Relaxed structures: amorphous B45C38H17 at 2.262 g/cm³

A learned potential made each cell by melting and quenching, and DFT then relaxed it at 0 K.

A cell of the glass, at a fixed density (B51C43H19), relaxed in r2SCAN+rVV10:
113
Lattice="9.2751 0 0 0 9.2751 0 0 0 9.2751" pbc="T T T"
C 0.031 6.509 0.329
H 3.645 4.136 0.427
H 1.649 8.921 0.406
B 1.745 2.839 0.498
C 4.083 6.425 0.547
H 5.083 6.833 0.489
C 6.971 1.258 0.587
B 9.269 3.166 0.649
B 0.543 1.514 0.657
H 6.118 7.829 0.726
H 8.538 5.906 0.8
C 2.076 8.068 0.942
C 0.857 7.237 1.36
C 7.052 0.184 1.59
C 5.935 8.482 1.573
B 6.143 1.915 1.758
B 4.519 9.131 1.823
C 2.417 2.926 1.94
H 0.219 7.956 1.896
C 4.72 1.351 2.079
B 3.93 2.682 2.142
C 8.856 3.749 2.053
C 3.801 6.222 2.105
H 1.144 6.501 2.116
B 1.268 1.525 2.173
H 0.199 4.634 2.225
H 2.808 5.773 2.214
B 2.766 8.636 2.236
C 6.343 3.335 2.285
C 7.469 4.156 2.297
C 4.989 3.89 2.445
C 4.889 5.316 2.543
C 7.278 5.485 2.636
C 7.914 0.054 2.686
H 8.157 6.111 2.677
C 6.041 6.064 2.782
B 5.861 7.614 2.943
B 3.972 7.63 2.988
B 0.045 2.671 3.107
B 9.106 0.933 3.173
B 1.793 2.835 3.336
B 1.745 0.379 3.391
B 7.424 8.181 3.599
B 4.425 1.496 3.694
B 4.992 3.11 3.912
B 2.51 8.068 3.946
B 2.806 1.639 4.343
B 0.112 6.42 4.427
B 5.978 1.663 4.473
B 0.583 3.445 4.481
C 1.597 6.895 4.478
B 5.271 8.2 4.461
B 8.7 2.128 4.629
B 0.443 0.629 4.743
C 8.153 7.348 4.734
C 5.098 0.443 4.822
C 0.247 4.907 4.916
B 2.173 0.106 5.011
B 1.722 5.467 4.975
C 7.192 2.343 5.216
C 5.09 3.911 5.244
B 2.265 2.97 5.393
B 6.612 3.859 5.512
C 4.112 4.94 5.537
B 7.083 6.45 5.491
H 6.658 9.216 5.546
C 2.766 4.468 5.635
C 5.687 7.112 5.574
B 8.539 8.629 5.645
B 4.351 6.412 5.783
H 4.779 3.084 5.915
C 0.841 9.022 5.936
B 1.183 7.489 5.957
B 3.107 1.276 6.064
B 0.651 2.494 6.063
C 7.376 5.013 6.214
H 3.5 7.14 6.167
C 4.584 0.886 6.255
C 8.834 4.721 6.265
C 7.314 0.08 6.406
C 7.127 1.587 6.632
H 2.382 4.751 6.643
H 9.268 5.515 6.853
C 6.319 7.316 6.876
B 0.976 0.835 7.03
B 2.09 2.133 7.037
C 9.219 3.521 7.081
B 5.561 1.716 7.168
B 7.375 6.387 7.423
C 1.024 7.044 7.418
B 8.318 2.068 7.504
H 2.979 6.242 7.521
C 6.494 8.604 7.501
B 6.66 4.891 7.719
B 5.067 0.01 7.777
C 2.233 6.662 8.182
B 8.941 6.904 8.165
C 2.31 3.022 8.307
H 2.986 0.162 8.392
B 0.218 0.966 8.443
C 5.134 2.787 8.379
B 0.942 4.031 8.401
C 5.423 4.284 8.392
H 7.105 8.514 8.408
B 3.745 3.45 8.536
B 8.47 3.508 8.471
C 3.781 8.692 8.513
H 7.625 4.414 8.658
B 1.072 5.701 8.657
B 5.72 1.499 8.924
B 4.365 5.019 9.15
C 3.13 7.503 9.21
B 8.276 1.912 9.259

A cell of the glass, at a fixed density (B52C44H20), relaxed in r2SCAN+rVV10:
116
Lattice="9.3424 0 0 0 9.3424 0 0 0 9.3424" pbc="T T T"
C 0.615 3.566 0.034
H 7.777 3.01 0.068
C 4.695 7.869 0.135
C 8.79 2.692 0.198
B 9.302 5.044 0.25
H 3.732 1.346 0.342
B 6.682 5.711 0.319
C 7.104 7.348 0.28
B 6.034 8.549 0.419
C 6.322 0.765 0.484
B 0.024 9.294 0.647
H 0.922 6.996 0.679
C 8.909 1.524 0.839
B 1.73 2.846 0.892
H 4.521 5.438 0.883
B 5.426 3.601 1.101
B 7.76 0.617 1.187
C 0.216 6.326 1.182
B 1.049 1.236 1.301
C 5.476 5.112 1.318
B 8.216 7.171 1.474
B 3.259 8.096 1.588
C 5.568 1.166 1.701
C 4.955 8.021 1.727
C 2.684 3.498 1.837
H 2.721 4.587 1.86
H 3.644 3.042 2.03
C 8.508 8.67 1.984
H 0.725 6.176 2.143
C 5.4 2.442 2.234
B 0.885 9.169 2.242
H 7.58 3.945 2.34
H 7.735 6.28 2.403
B 5.04 0.001 2.493
H 0.607 4.676 2.639
C 5.446 7.09 2.703
C 2.291 8.616 2.717
B 5.396 5.526 2.892
B 1.676 2.939 2.958
B 0.847 1.4 3.08
B 6.828 6.599 3.254
B 2.725 7.213 3.288
B 6.62 2.317 3.362
C 7.383 3.706 3.395
B 7.76 8.871 3.416
C 0.772 4.087 3.54
B 3.042 0.405 3.618
B 4.289 6.704 3.68
C 7.375 0.982 3.876
B 4.82 2.127 3.905
C 4.64 0.246 3.96
B 8.761 1.497 4.042
B 6.429 4.819 4.017
C 2.192 1.71 4.086
B 8.707 3.841 4.177
B 1.602 6.348 4.237
C 7.445 7.634 4.303
H 0.776 8.262 4.378
B 4.494 5.165 4.502
C 1.681 4.843 4.606
B 5.972 1.149 4.71
B 4.174 8.171 4.749
B 3.378 2.771 4.804
B 0.874 1.378 4.941
C 3.158 4.355 4.972
C 0.738 7.389 5.027
B 8.578 7.126 5.292
H 0.81 0.325 5.475
C 5.811 4.928 5.482
C 8.789 3.849 5.735
B 6.753 7.477 5.696
B 8.858 2.281 5.791
B 4.849 2.425 5.906
B 0.829 4.518 5.876
B 1.917 7.528 6.099
C 3.443 8.068 6.096
H 2.741 0.797 6.305
C 6.17 6.139 6.33
B 6.295 1.387 6.418
C 5.449 3.802 6.388
H 7.965 4.178 6.359
B 2.919 5.049 6.407
B 3.347 1.817 6.737
B 7.781 6.7 6.807
C 7.835 1.585 6.86
B 3.278 6.662 6.921
H 1.198 9.033 6.887
C 7.239 8.311 7.011
B 3.539 9.315 7.101
B 4.864 1.131 7.318
C 1.599 4.635 7.254
B 8.195 0.137 7.388
H 0.686 2.706 7.402
H 6.214 8.546 7.36
C 1.622 7.013 7.636
H 7.896 2.297 7.697
C 5.409 4.178 7.739
B 5.697 5.721 7.74
C 0.793 5.797 7.703
C 1.268 8.524 7.871
C 2.605 2.418 8.024
C 1.392 3.337 7.971
B 8.684 5.955 8.04
H 7.589 4.117 8.427
B 8.074 7.607 8.359
C 2.873 6.753 8.476
C 9.213 8.777 8.495
C 2.587 9.12 8.471
B 4.03 2.3 8.618
B 5.741 1.71 8.654
C 5.322 3.208 8.93
C 7.856 4.998 8.981
H 2.851 5.8 9.002
B 5.654 6.868 8.96
B 2.505 1.247 9.124
C 3.217 7.97 9.305

A cell of the glass, at a fixed density (B51C43H19), relaxed in r2SCAN+rVV10:
113
Lattice="9.2751 0 0 0 9.2751 0 0 0 9.2751" pbc="T T T"
C 8.615 6.325 0.236
B 3.294 1.718 0.389
B 0.482 9.019 0.424
B 6.161 2.014 0.558
B 8.856 2.696 0.626
H 2.121 6.255 0.827
B 2.424 0.358 0.93
B 4.386 0.097 0.966
B 7.252 3.297 1.015
C 0.986 3.29 1.122
B 7.619 1.541 1.285
C 4.832 1.628 1.279
C 4.323 4.376 1.266
H 3.378 4.906 1.271
B 6.41 5.955 1.43
B 2.117 2.297 1.503
B 3.903 2.91 1.519
B 8.161 5.862 1.655
C 2.136 6.382 1.919
H 7.186 6.83 2.033
C 3.314 8.745 2.01
C 6.999 4.5 2.082
H 1.261 6.998 2.12
B 9.263 9.011 2.072
C 7.914 0.401 2.332
B 5.222 5.107 2.343
B 3.396 7.179 2.338
B 0.086 3.44 2.359
H 1.988 5.408 2.372
C 8.613 4.804 2.695
B 2.148 0.282 2.853
B 4.575 2.094 2.949
B 3.008 2.956 2.949
C 1.857 1.897 3.006
B 4.126 0.344 3.117
C 4.747 6.655 3.051
H 2.701 4.019 3.339
B 6.176 4.004 3.356
C 0.86 8.905 3.386
B 9.058 0.87 3.499
C 0.483 2.31 3.473
C 7.618 0.339 3.808
C 5.463 7.683 3.829
B 3.123 1.532 3.88
C 5.804 2.596 3.896
H 0.106 6.299 3.896
B 5.146 5.316 3.994
H 2.86 7.318 3.984
C 9.02 5.277 4.06
C 5.062 9.013 4.085
H 4.13 4.628 4.337
B 6.518 1.229 4.386
B 7.728 8.224 4.618
C 6.514 7.25 4.65
B 0.949 8.066 4.662
H 5.256 2.876 4.807
B 0.921 4.467 4.759
C 0.63 2.926 4.918
C 2.454 7.664 4.944
C 6.36 5.73 4.968
B 7.927 5.592 5.154
H 8.888 2.889 5.344
H 2.957 8.579 5.255
C 3.04 1.68 5.388
C 2.16 5.047 5.529
C 8.984 7.696 5.532
B 5.351 0.424 5.551
B 3.589 4.581 5.561
B 1.575 1.999 5.767
B 2.437 6.572 5.945
C 4.159 1.345 6.107
B 6.366 8.209 6.176
B 6.953 0.667 6.26
B 5.586 5.75 6.345
B 8.079 8.684 6.325
H 7.328 3.628 6.412
C 8.525 6.373 6.374
C 4.579 4.608 6.678
B 8.678 0.845 6.94
C 0.952 1.095 6.879
B 1.537 4.738 6.931
H 1.498 0.148 6.962
C 5.805 7.024 7.147
B 5.266 3.316 7.307
C 0.274 5.607 7.325
B 7.44 7.175 7.306
C 4.345 2.021 7.389
B 7.046 3.082 7.447
C 2.468 7.06 7.447
C 7.493 1.54 7.682
H 1.209 1.655 7.796
B 1.034 6.894 7.915
H 4.956 1.368 8.007
C 2.284 3.977 8.113
B 3.797 4.676 8.057
B 3.692 6.932 8.087
B 3.115 2.592 8.221
H 5.166 9.15 8.36
C 5.104 7.106 8.583
C 9.062 5.061 8.668
H 6.656 5.714 8.661
B 7.983 3.82 8.761
C 7.923 7.498 8.792
B 6.171 3.486 8.888
C 7.154 0.923 9.048
C 0.161 7.625 8.98
B 8.789 1.137 9.249
B 1.109 4.193 9.178
C 4.939 4.611 9.188
C 5.323 8.488 9.232
B 6.897 8.653 9.231
H 1.783 9.113 9.243
C 5.773 5.903 9.262

A cell of the glass, at a fixed density (B52C44H20), relaxed in r2SCAN+rVV10:
116
Lattice="9.3424 0 0 0 9.3424 0 0 0 9.3424" pbc="T T T"
B 8.249 1.011 0.025
C 1.759 3.217 0.011
C 0.43 0.869 0.238
B 2.362 5.959 0.151
B 4.939 8.055 0.161
C 0.809 8.761 0.531
B 9.16 5.329 0.567
C 5.271 6.679 0.801
H 2.971 8.528 0.768
B 5.455 0.274 0.909
C 7.199 0.349 0.98
B 5.381 3.452 1.104
H 9.338 8.338 1.122
C 6.917 3.042 1.35
B 6.73 6.979 1.406
C 2.11 8.626 1.433
B 1.336 3.047 1.555
B 4.241 5.786 1.583
B 0.33 1.673 1.726
C 2.71 6.038 1.653
B 6.54 1.562 1.811
C 7.175 8.431 1.808
H 3.321 1.298 1.883
H 2.227 5.171 2.084
B 1.862 7.235 2.116
C 4.749 4.408 2.199
B 8.963 4.897 2.154
B 8.81 3.086 2.279
B 2.452 0.448 2.42
B 7.405 4.111 2.441
B 7.497 5.87 2.382
H 8.029 8.386 2.478
C 5.422 0.878 2.586
B 5.816 8.742 2.672
B 3.671 3.5 2.844
C 2.136 3.409 2.857
H 4.145 7.4 2.937
B 3.981 1.268 3.071
B 1.461 1.791 3.051
B 5.971 4.959 3.054
C 0.692 7.104 3.153
H 0.144 8.047 3.243
C 9.118 5.879 3.31
B 9.068 1.711 3.36
H 1.593 4.137 3.447
C 5.043 7.68 3.483
H 9.01 2.943 3.64
B 6.094 6.562 3.789
C 6.874 3.907 3.936
B 2.539 0.761 4.027
H 2.828 5.461 3.978
B 3.012 2.433 4.052
H 6.382 2.955 4.111
H 1.308 7.151 4.067
H 8.078 9.159 4.16
H 4.686 8.123 4.409
C 8.34 0.798 4.55
B 5.973 5.114 4.728
H 5.49 0.614 4.838
C 9.048 5.386 4.764
C 2.615 5.494 5.044
B 7.827 4.361 5.07
B 0.387 1.047 5.193
C 6.657 6.611 5.231
H 2.915 6.507 5.344
C 1.813 0.321 5.404
C 2.868 3.037 5.546
B 1.085 5.208 5.517
C 6.026 1.167 5.596
C 7.368 1.348 5.561
H 0.273 7.911 5.561
C 4.98 4.436 5.734
B 8.107 6.306 5.692
C 3.498 4.467 5.855
H 4.013 8.611 5.989
B 1.346 3.281 6.12
B 1.242 8.402 6.092
B 5.779 3.272 6.211
C 0.329 2.179 6.329
B 5.61 6.991 6.43
C 7.355 3.811 6.479
B 1.763 1.385 6.561
C 5.207 1.904 6.646
B 3.643 2.1 6.602
B 8.033 2.237 6.747
C 4.345 7.85 6.688
B 6.075 4.925 6.768
H 6.857 8.75 6.821
C 1.343 4.633 7.058
B 2.89 4.94 7.213
C 8.484 6.229 7.184
C 1.529 7.644 7.428
B 0.655 6.226 7.512
B 8.049 4.766 7.553
B 3.158 7.271 7.612
H 8.336 8.866 7.639
C 6.013 6.118 7.708
C 2.758 1.488 7.83
B 7.32 6.991 7.818
C 7.29 8.556 7.821
B 5.749 1.895 8.135
C 4.191 8.374 8.166
B 3.827 0.477 8.313
C 7.437 1.891 8.283
B 0.72 3.955 8.374
C 3.389 5.801 8.363
B 6.716 0.377 8.734
B 1.459 1.757 8.784
B 3.182 2.831 8.83
B 4.899 6.081 8.753
C 1.035 7.71 8.806
C 8.595 4.219 8.892
C 0.801 6.31 9.139
C 4.795 1.214 9.232
C 4.673 2.739 9.268
B 7.667 3.075 9.33

A cell of the glass, at a fixed density (B51C43H19), relaxed in r2SCAN+rVV10:
113
Lattice="9.2751 0 0 0 9.2751 0 0 0 9.2751" pbc="T T T"
B 9.036 2.976 0.143
H 7.768 0.659 0.235
B 7.712 6.754 0.174
C 5.357 2.201 0.409
B 6.607 3.208 0.531
C 8.77 0.481 0.612
B 0.458 4.343 0.72
B 1.957 5.184 0.757
B 9.041 5.95 0.77
C 1.285 6.676 0.844
C 0.22 1.697 0.892
B 2.241 0.196 1.039
B 5.377 8.424 1.169
C 5.806 4.728 1.357
H 8.763 8.981 1.388
B 3.153 4.12 1.505
H 4.112 6.653 1.499
C 1.441 1.516 1.689
B 6.21 6.214 1.653
B 5.071 1.529 1.819
H 6.978 0.487 1.877
C 7.099 3.912 1.907
C 7.735 6.435 1.89
B 2.593 2.512 2.034
C 4.964 7.157 1.98
C 5.941 0.289 2.125
B 1.515 4.128 2.121
C 4.593 4.279 2.092
B 8.429 4.873 2.076
B 1.332 7.481 2.164
C 2.325 8.713 2.379
H 8.648 2.125 2.493
C 3.875 1.918 2.776
B 4.952 3.077 2.95
C 1.393 0.543 2.964
B 6.935 3.027 3.154
C 0.381 4.667 3.152
H 5.885 9.239 3.159
B 8.045 7.051 3.324
C 0.299 7.476 3.418
C 4.538 7.371 3.515
B 3.364 8.427 3.527
C 8.286 2.237 3.553
B 0.133 9.063 3.581
B 4.414 4.441 3.809
B 0.961 6.032 3.966
B 0.241 3.143 4.102
H 7.293 0.364 4.183
C 8.29 0.79 4.154
B 3.842 1.272 4.163
B 3.903 6.044 4.236
C 1.923 1.104 4.268
B 5.668 3.25 4.519
C 2.963 0.109 4.742
C 1.597 2.446 4.664
C 0.157 4.698 4.73
C 7.141 7.156 4.714
B 5.578 7.702 4.73
C 2.42 6.14 4.879
H 2.194 7.204 5.053
H 8.563 0.87 5.211
C 4.816 1.972 5.177
B 5.077 4.809 5.326
C 2.418 3.41 5.355
H 0.528 7.892 5.542
B 1.601 4.774 5.587
B 3.92 3.281 5.682
B 8.175 4.982 5.695
B 6.45 6.012 5.739
B 6.606 4.14 5.788
B 5.636 0.838 5.948
C 5.062 8.616 6.032
B 7.836 7.254 6.211
B 3.543 9.075 6.15
C 0.114 7.739 6.541
H 8.901 2.645 6.563
B 2.318 6.142 6.625
H 8.425 0.411 6.899
B 4.811 2.133 6.929
H 4.411 6.553 6.854
C 6.472 1.529 6.989
B 8.298 3.55 7.044
B 4.962 3.973 6.955
C 8.785 5.089 7.097
B 6.61 3.027 7.228
C 0.987 5.263 7.238
C 6.573 6.824 7.151
C 0.039 9.132 7.18
C 1.142 6.896 7.336
B 1.315 0.818 7.42
B 5.613 8.017 7.379
C 2.806 0.426 7.46
C 3.657 6.113 7.502
H 6.931 0.956 7.781
H 1.093 1.925 7.815
C 3.785 1.457 7.992
C 4.298 4.849 8.148
H 2.181 3.457 8.3
H 3.524 6.848 8.309
B 1.422 4.469 8.533
B 7.995 5.171 8.49
C 6.668 6.066 8.451
C 7.679 3.489 8.62
B 5.086 0.94 8.746
B 0.397 9.234 8.677
B 1.517 7.45 8.753
C 1.98 9.019 8.825
C 5.499 8.715 8.853
B 3.086 4.201 9.005
B 5.562 5.212 9.034
H 8.061 7.8 9.04
H 6.599 8.763 9.014
B 3.974 2.555 9.108

A cell of the glass, at a fixed density (B51C43H19), relaxed in r2SCAN+rVV10:
113
Lattice="9.2751 0 0 0 9.2751 0 0 0 9.2751" pbc="T T T"
C 8.769 6.885 0.014
H 8.598 1.318 0.101
B 3.969 3.668 0.189
B 2.296 4.255 0.226
H 3.981 7.343 0.254
B 7.223 7.353 0.33
C 2.176 1.232 0.44
C 4.427 6.366 0.436
B 1.845 7.667 0.705
B 6.222 4.266 0.825
H 1.192 1.494 0.896
H 5.374 2.336 0.904
B 6.076 5.961 0.919
C 5.447 0.15 1.126
C 5.057 3.319 1.231
C 9.192 3.948 1.181
C 0.457 7.032 1.186
C 1.302 4.458 1.349
H 5.219 1.078 1.611
B 6.836 8.847 1.628
B 2.876 0.633 1.731
H 8.101 1.284 1.669
B 1.209 5.908 1.904
B 4.9 6.629 2.007
B 0.755 8.302 2.037
C 2.371 8.422 1.951
B 6.661 7.175 2.067
H 1.751 3.865 2.153
B 5.283 8.311 2.316
C 7.829 0.505 2.419
H 2.456 2.374 2.579
B 4.361 3.009 2.592
B 8.569 3.865 2.562
C 3.366 1.755 2.737
C 9.227 9.255 2.918
H 8.299 5.989 3.013
B 7.01 3.986 3.097
B 5.022 5.403 3.163
C 1.893 6.154 3.297
C 2.577 7.55 3.258
B 4.147 7.472 3.318
C 7.384 6.489 3.365
B 7.42 1.64 3.46
C 4.052 4.299 3.641
C 6.365 2.745 3.651
B 0.554 1.053 3.801
C 0.17 3.314 3.79
B 2.494 4.749 3.769
C 6.466 5.305 3.796
H 1.002 6.268 3.943
H 2.219 8.13 4.116
B 5.179 8.566 4.11
B 3.213 1.453 4.24
C 8.735 2.053 4.246
C 1.5 3.59 4.184
B 8.945 8.457 4.312
B 5.086 3.061 4.441
C 7.83 7.438 4.438
B 5.112 4.842 4.85
C 1.716 1.214 4.853
B 6.656 3.972 4.866
C 2.166 2.594 5.042
B 6.686 8.479 4.983
B 4.158 0.37 5.215
B 4.312 7.813 5.199
C 4.53 1.947 5.403
B 8.355 1.348 5.64
H 2.011 5.245 5.589
C 6.953 0.54 5.846
C 0.176 8.867 5.754
H 0.247 3.676 5.91
C 1.171 0.538 6.017
B 7.761 7.066 5.951
B 3.372 2.617 6.138
H 3.712 0.041 6.286
C 7.346 3.705 6.337
B 4.558 5.602 6.257
H 7.632 5.959 6.335
C 3.688 7.002 6.326
B 5.659 1.243 6.426
B 2.718 5.749 6.395
H 6.868 2.711 6.462
H 6.015 5.869 6.598
C 8.831 3.431 6.696
B 7.007 8.43 6.74
C 8.716 8.123 6.844
C 1.355 1.192 7.295
B 9.112 1.859 7.374
B 2.321 2.457 7.415
B 2.693 7.215 7.452
B 6.712 4.306 7.629
C 5.628 5.443 7.579
B 4.333 4.478 7.742
B 4.08 2.624 7.901
B 2.568 5.138 7.921
C 5.356 1.565 7.975
C 0.15 3.628 8.018
C 1.66 3.72 8.09
B 0.198 7.611 8.08
B 7.756 9.022 8.076
B 6.224 8.247 8.32
C 8.066 1.207 8.425
C 1.777 8.006 8.407
B 1.794 0.323 8.485
B 6.777 2.106 8.508
B 5.749 6.64 8.634
H 4.161 9.113 8.619
C 5.199 0.114 8.85
C 7.143 3.63 8.993
H 8.707 5.831 8.989
B 2.705 2.596 9.091
C 3.626 5.203 9.097
C 8.616 3.763 9.208
